Hexagonal TaNi6Ga from first principles

TaNi6Ga was modelled from TaNi6Zn (P-6m2; itself a constructed crystal) by replacing Zn by Ga.

Method
We optimised the atoms and lattice with plane-wave r2SCAN in our DFT code, keeping the symmetry. For comparison we relaxed it with PBEsol (our DFT code).

Computing times, on virtual CPUs of a shared AMD EPYC server
Method | k-points | One run
r2SCAN (our DFT code) | 8×8×9 | 56 s on 1 CPU
PBEsol (our DFT code) | 8×8×9 | 45 s on 1 CPU
r2SCAN+rVV10 (our DFT code) | 8×8×9 | 32 s on 1 CPU
SCAN+rVV10 (VASP) | 8×8×9 | not given
HSE06 (our DFT code) | 7×7×7 | 51 s on 6 CPUs
HISS (our DFT code) | 7×7×7 | 54 s on 6 CPUs
One run is the wall time to compute the 8-atom cell from scratch, at fixed geometry with those k-points, plus any analysis of its bands, orbitals and charges, which differs between methods.

The properties listed below are for a state with no moment on Ni. The resistivity is only the part that phonons cause in a perfect, ordered crystal, by the Boltzmann equation with harmonic phonons and no thermal expansion. In tests, half of 74 compounds measured 1.1 to 2 times r2SCAN's value, or 1.2 to 2.1 times PBEsol's, in part from their defects. A quarter measured more, carbides often several times as much, and a few about a third less than was computed. Spin-orbit coupling is left out, and can matter with Ta: in tests with Ta, W, Re, Ir and Pt, leaving it out put the resistivity 4 to 36% low. The mean over directions is the inverse of the mean conductivity, and is near a polycrystal's value.

Structure
The crystal is hexagonal (P-6m2). Its primitive cell in extended XYZ format, in Å:
8
Lattice="5.0805 0 0 -2.5403 4.3999 0 0 0 4.128" pbc="T T T"
Ni 1.288 2.19 0
Ni 3.792 2.19 0
Ni 2.54 0.021 0
Ni 3.768 0.758 2.064
Ni 1.312 0.758 2.064
Ni 2.54 2.885 2.064
Ga 0 2.933 2.064
Ta 0 0 0

Properties
Property | r2SCAN | PBEsol
Formation energy (eV/atom) | −0.262 | −0.321
Volume per atom (Å³) | 11.53 | 11.45
Resistivity from phonons at 300 K (mean over directions), in μΩ cm | 34.2 | 31.3
Bulk modulus (GPa) | n/a | 226

It has no band gap in r2SCAN, and the states at the Fermi level are mainly Ni d. It has none in HSE06 or HISS either.

Stability
At 0 K, r2SCAN finds no imaginary vibration in a supercell of 96 atoms.